Relaxed structures from a DFT study of H at the coincidence interface of Mo(110) with bcc Ta(110)

They can include metastable forms and reference structures, such as a clean host or a free molecule. Learned potentials proposed many of the starting structures, and made any amorphous part.

A slab (HMo55Ta32), relaxed in r2SCAN with the first 17 atoms held:
88
Lattice="8.1857 0 0 -2.7286 7.7175 0 0 0 35.09" pbc="T T F"
Ta 0.708 0.125 13.314
Ta 3.364 1.287 13.292
Ta 6.138 2.074 13.314
Ta 0.764 3.126 13.301
Ta 3.575 4.18 13.314
Ta 6.35 4.964 13.292
Ta 0.819 6.128 13.314
Ta 3.491 6.987 13.344
Mo 4.412 0.63 15.666
Mo 1.676 0.697 15.743
Mo 7.089 0.718 15.71
Mo 3.439 3.192 15.743
Mo 6.141 3.328 15.743
Mo -0.281 5.822 15.743
Mo 2.494 5.797 15.71
Mo 5.173 5.881 15.666
Mo 0.693 3.268 15.888
Ta 4.871 0.215 6.508
Ta 7.596 1.195 6.509
Ta 2.141 2.145 6.512
Ta 4.862 3.117 6.508
Ta -0.603 4.087 6.508
Ta 2.13 5.036 6.511
Ta 4.853 6.017 6.505
Ta -0.597 6.976 6.507
Ta 0.762 0.216 8.708
Ta 3.49 1.192 8.712
Ta 6.222 2.143 8.707
Ta 0.769 3.117 8.717
Ta 3.501 4.09 8.711
Ta 6.233 5.041 8.707
Ta 0.776 6.018 8.709
Ta 3.498 6.975 8.706
Ta 4.849 0.234 11.01
Ta 7.581 1.181 11.013
Ta 2.122 2.16 11.031
Ta 4.867 3.118 11.015
Ta -0.585 4.075 11.019
Ta 2.135 5.059 11.021
Ta 4.873 6.005 11.005
Ta -0.598 6.973 11.014
Mo 2.557 1.948 17.947
Mo 3.429 7.12 17.946
Mo -0.21 1.977 17.963
Mo 5.262 1.973 17.959
Mo 1.608 4.548 17.959
Mo -1.164 4.578 17.957
Mo 4.325 4.554 17.971
Mo -2.039 7.133 17.966
Mo 0.708 7.108 17.963
Mo 1.604 0.684 20.171
Mo 4.336 0.689 20.182
Mo 7.064 0.69 20.183
Mo 0.704 3.259 20.177
Mo 3.431 3.269 20.171
Mo 6.154 3.261 20.176
Mo -0.21 5.837 20.174
Mo 2.517 5.836 20.184
Mo 5.241 5.838 20.183
Mo -0.218 1.979 22.406
Mo 2.519 1.975 22.432
Mo 5.247 1.975 22.407
Mo 4.334 4.544 22.404
Mo -1.122 4.551 22.412
Mo 1.602 4.552 22.408
Mo -2.028 7.125 22.403
Mo 0.702 7.12 22.408
Mo 3.425 7.121 22.411
Mo 1.619 0.711 24.619
Mo 7.075 0.702 24.648
Mo 3.41 3.243 24.625
Mo 6.148 3.253 24.646
Mo 5.241 5.837 24.621
Mo 4.356 0.678 24.663
Mo 0.678 3.268 24.65
Mo -0.206 5.848 24.651
Mo 2.509 5.822 24.653
Mo 2.521 1.983 26.726
Mo -0.233 1.994 26.793
Mo 5.276 1.95 26.796
Mo 4.355 4.539 26.798
Mo 1.585 4.567 26.826
Mo -2.033 7.12 26.801
Mo 0.718 7.117 26.812
Mo -1.128 4.547 26.878
Mo 3.448 7.104 26.92
H 1.964 6.203 27.957
Mo 5.307 5.806 28.593
